Relaxed structures: Pm-3m LaMg(110) on I-42d CuBSe2(101)

4 cells of LaMg(110) on 3 of CuBSe2(101), with [1-1-2] along [1-3-1]; the film is strained by −0.2% and −2.0% in the plane and +0.4% along its normal. The learned potential PET-MAD placed the film on the substrate, for up to three pairs of terminations. DFT then relaxed up to 6 Å on each side of the interface, with the rest of the substrate held and the rest of the film rigid, and the same atoms of each slab alone.

The interface (24 B, 24 Cu, 20 La, 20 Mg and 48 Se atoms), relaxed in r2SCAN+rVV10:
136
Lattice="7.91 5.4954 0 -7.91 5.4954 0 0 0 43.2" pbc="T T F"
Se -3.991 6.02 6.55
Se 1.282 6.02 6.55
Se 6.555 6.02 6.55
Se -1.547 3.812 7.248
Se 3.727 3.812 7.248
Se 1.09 9.307 7.248
B -2.347 1.992 7.433
B -4.984 7.487 7.433
B 0.29 7.487 7.433
B -2.644 5.412 7.968
B 2.629 5.412 7.968
B -0.008 10.907 7.968
Se 1.237 1.632 8.363
Se -1.399 7.128 8.363
Se 3.874 7.128 8.363
Cu -0.058 3.471 9.095
Cu -2.695 8.966 9.095
Cu 2.579 8.966 9.095
Se -3.705 5.069 9.722
Se 1.568 5.069 9.722
Se 6.841 5.069 9.722
Cu -5.27 6.785 10.255
Cu 0.004 6.785 10.255
Cu 5.277 6.785 10.255
Se -1.321 3.096 11.071
Se 3.953 3.096 11.071
Se 1.316 8.592 11.071
B -2.639 4.658 11.446
B 2.634 4.658 11.446
B -0.002 10.153 11.446
Se 1.075 0.86 12.014
Se -1.562 6.356 12.014
Se 3.712 6.356 12.014
B 0 2.55 12.593
B -2.637 8.046 12.593
B 2.637 8.046 12.593
Se -3.955 4.124 12.958
Se 1.318 4.124 12.958
Se -1.318 9.619 12.958
Cu -5.273 5.931 13.749
Cu 0 5.931 13.749
Cu 5.273 5.931 13.749
Se -1.075 2.125 14.328
Se -3.712 7.621 14.328
Se 1.562 7.621 14.328
Cu -2.637 3.815 14.906
Cu 2.637 3.815 14.906
Cu 0 9.311 14.906
Se -6.592 5.622 15.698
Se -1.318 5.622 15.698
Se 3.955 5.622 15.698
B 0 1.7 16.063
B -2.637 7.196 16.063
B 2.637 7.196 16.063
Se -4.198 3.39 16.641
Se 1.075 3.39 16.641
Se -1.562 8.886 16.641
B -5.273 5.08 17.219
B 0 5.08 17.219
B 5.273 5.08 17.219
Se -1.318 1.158 17.584
Se -3.955 6.654 17.584
Se 1.318 6.654 17.584
Cu -2.637 2.965 18.376
Cu 2.637 2.965 18.376
Cu 0 8.461 18.376
Se -1.067 4.662 18.946
Se -6.36 4.669 18.98
Se 4.192 4.668 18.956
Cu 2.589 6.307 19.54
Cu -0.083 0.802 19.59
Cu -2.756 6.259 19.6
Se -1.398 8.109 20.193
Se 3.882 8.15 20.228
Se 1.32 2.585 20.287
B 0.06 4.196 20.626
B 5.267 4.204 20.683
B -5.33 4.219 20.752
Se 1.079 5.885 21.3
Se -4.204 5.842 21.44
Se 6.331 5.862 21.393
B -2.741 2.099 21.712
B -0.096 7.618 21.678
B 2.589 2.108 21.859
Se -1.326 3.636 22.071
Se 3.909 3.71 22.192
Se 1.173 9.15 22.238
Cu -2.611 5.184 23.43
Cu 2.331 5.58 23.436
Se -1.155 7.206 23.39
Se 4.037 7.478 23.437
Se 1.751 1.898 23.742
Cu -0.794 10.141 23.705
Cu -0.028 5.067 24.082
Cu 4.547 4.938 24.345
La -1.07 1.988 24.616
Cu -3.997 4.043 25.066
La -3.522 7.566 25.129
La 0.925 7.624 25.421
Mg -6.273 5.358 25.64
Mg 1.79 4.209 25.699
Mg -1.672 4.878 26.025
Mg 6.386 4.607 26.155
La 3.821 6.874 26.362
Mg 1.98 1.921 28.087
Mg -1.709 7.364 28.193
La -3.986 4.586 28.27
Mg -1.591 1.837 28.362
La 4.092 4.552 28.633
La 0.151 4.641 28.661
La 0.255 10.105 28.733
Mg 1.933 7.321 28.799
La 0.128 1.821 31.412
Mg -5.804 4.568 31.412
Mg -1.849 4.568 31.412
Mg 2.106 4.568 31.412
Mg 6.061 4.568 31.412
La -3.827 7.316 31.412
La 0.128 7.316 31.412
La 4.083 7.316 31.412
Mg -1.845 1.824 34.235
Mg 2.11 1.824 34.235
La -3.828 4.571 34.199
La 0.127 4.571 34.199
La 4.082 4.571 34.199
Mg -1.845 7.319 34.235
Mg 2.11 7.319 34.235
La 0.127 10.066 34.199
La 0.127 1.812 36.933
Mg -5.805 4.56 36.897
Mg -1.85 4.56 36.897
Mg 2.105 4.56 36.897
Mg 6.06 4.56 36.897
La -3.828 7.308 36.933
La 0.127 7.308 36.933
La 4.082 7.308 36.933

The strained slab of Pm-3m LaMg(110) alone (20 La and 20 Mg atoms), relaxed in r2SCAN+rVV10:
40
Lattice="7.91 5.4954 0 -7.91 5.4954 0 0 0 25.6" pbc="T T F"
La 0.132 1.34 7.23
La -3.821 6.836 7.232
La 0.135 6.836 7.23
La 4.09 6.834 7.232
Mg -5.799 4.087 7.316
Mg -1.843 4.088 7.319
Mg 2.11 4.087 7.319
Mg -1.843 9.581 7.314
Mg -1.842 1.364 9.95
Mg -5.8 6.859 9.949
Mg -1.843 6.858 9.948
Mg 2.111 6.858 9.949
La -3.822 4.108 10.061
La 0.133 4.109 10.061
La 4.091 4.109 10.06
La 0.133 9.604 10.059
La 0.135 1.346 12.806
Mg -5.798 4.094 12.806
Mg -1.843 4.094 12.806
Mg 2.112 4.094 12.806
La -3.82 6.842 12.806
La 0.135 6.842 12.806
La 4.09 6.842 12.806
Mg -1.843 9.589 12.806
Mg -1.839 1.349 15.63
La -3.821 4.096 15.594
La 0.133 4.096 15.594
La 4.088 4.096 15.594
Mg -5.794 6.845 15.63
Mg -1.839 6.845 15.63
Mg 2.116 6.845 15.63
La 0.134 9.592 15.594
La 0.134 1.338 18.328
Mg -5.799 4.086 18.292
Mg -1.844 4.086 18.292
Mg 2.111 4.086 18.292
La -3.821 6.834 18.328
La 0.134 6.834 18.328
La 4.089 6.834 18.328
Mg -1.844 9.581 18.292

The interface (24 B, 24 Cu, 20 La, 20 Mg and 48 Se atoms), relaxed in r2SCAN+rVV10:
136
Lattice="7.91 5.4954 0 -7.91 5.4954 0 0 0 44.8" pbc="T T F"
Se -3.314 2.655 7.234
Se 1.959 2.655 7.234
Se -0.678 8.151 7.234
Cu 0.083 1.523 7.504
Cu -2.554 7.018 7.504
Cu 2.72 7.018 7.504
Cu -5.023 3.924 8.286
Cu 0.25 3.924 8.286
Cu 5.524 3.924 8.286
Se -4.029 6.006 8.836
Se 1.244 6.006 8.836
Se 6.517 6.006 8.836
B -2.696 2.156 9.134
B 2.577 2.156 9.134
B -0.06 7.652 9.134
Se -1.565 3.82 9.763
Se 3.709 3.82 9.763
Se 1.072 9.315 9.763
B 0.003 0.025 10.332
B -2.634 5.52 10.332
B 2.639 5.52 10.332
Se 1.303 1.599 10.699
Se -1.333 7.095 10.699
Se 3.94 7.095 10.699
Cu -0.002 3.41 11.489
Cu -2.639 8.906 11.489
Cu 2.634 8.906 11.489
Se -3.711 5.089 12.064
Se 1.562 5.089 12.064
Se 6.835 5.089 12.064
Cu -5.273 6.781 12.639
Cu 0 6.781 12.639
Cu 5.273 6.781 12.639
Se -1.318 3.092 13.43
Se 3.955 3.092 13.43
Se 1.318 8.588 13.43
B -2.637 4.666 13.795
B 2.637 4.666 13.795
B 0 10.161 13.795
Se 1.075 0.86 14.374
Se -1.562 6.356 14.374
Se 3.712 6.356 14.374
B 0 2.55 14.952
B -2.637 8.046 14.952
B 2.637 8.046 14.952
Se -3.955 4.124 15.317
Se 1.318 4.124 15.317
Se -1.318 9.619 15.317
Cu -5.273 5.931 16.109
Cu 0 5.931 16.109
Cu 5.273 5.931 16.109
Se -1.075 2.125 16.687
Se -3.712 7.621 16.687
Se 1.562 7.621 16.687
Cu -2.637 3.815 17.265
Cu 2.637 3.815 17.265
Cu 0 9.311 17.265
Se -6.592 5.622 18.057
Se -1.318 5.622 18.057
Se 3.955 5.622 18.057
B 0 1.7 18.422
B -2.637 7.196 18.422
B 2.637 7.196 18.422
Se -4.198 3.39 19
Se 1.075 3.39 19
Se -1.562 8.886 19
B -5.29 5.09 19.565
B 0.018 5.094 19.568
B 5.258 5.069 19.582
Se -3.985 6.671 19.926
Se -1.332 1.152 19.972
Se 1.386 6.635 19.978
Cu 0.06 8.446 20.646
Cu -2.667 2.95 20.794
Cu 2.561 2.957 20.782
Se 4.185 4.614 21.31
Se -6.419 4.701 21.253
Se -1.036 4.677 21.281
Cu -2.664 6.303 21.834
Cu -0.096 0.88 22.025
Cu 2.86 6.463 21.98
Se -1.252 8.035 22.55
Se 1.2 2.749 22.791
Se -3.847 2.887 22.879
B 5.388 4.051 22.92
B -5.335 4.312 22.954
B 0.063 4.455 23.037
Se -4.378 6.039 23.464
Se 6.203 5.728 23.676
Se 1.187 6.078 23.652
B -0.137 7.714 24.25
B 2.506 2.195 24.339
Se 4.094 3.523 24.524
Se -1.396 4.543 24.519
Se 1.273 9.258 24.492
B -2.825 3.161 24.752
La 3.91 6.511 25.48
La 0.334 1.007 25.687
La -3.484 6.261 26.241
Mg -1.424 9.053 26.381
La 0.159 6.151 26.579
Mg 2.224 3.425 26.667
Mg -1.881 3.27 26.881
Mg 2.283 9.163 26.904
Mg 6.177 6.329 28.769
Mg -5.688 6.293 28.915
Mg 2.478 6.369 29.005
La 4.29 3.548 29.323
La 0.358 3.618 29.34
Mg -1.79 6.251 29.282
La 0.173 9.01 29.378
La -3.674 3.593 29.517
La 0.286 0.856 32.107
Mg -1.692 3.604 32.107
Mg 2.263 3.604 32.107
La -3.669 6.352 32.107
La 0.286 6.352 32.107
La 4.241 6.352 32.107
Mg -1.692 9.1 32.107
Mg 2.263 9.099 32.107
La -3.67 3.606 34.894
La 0.284 3.606 34.894
La 4.239 3.606 34.894
Mg -5.643 6.355 34.93
Mg -1.688 6.355 34.93
Mg 2.267 6.355 34.93
Mg 6.222 6.355 34.93
La 0.284 9.102 34.894
La 0.285 0.848 37.629
Mg -1.693 3.596 37.593
Mg 2.262 3.596 37.593
La -3.67 6.344 37.629
La 0.285 6.344 37.629
La 4.24 6.344 37.629
Mg -1.693 9.092 37.593
Mg 2.262 9.092 37.593
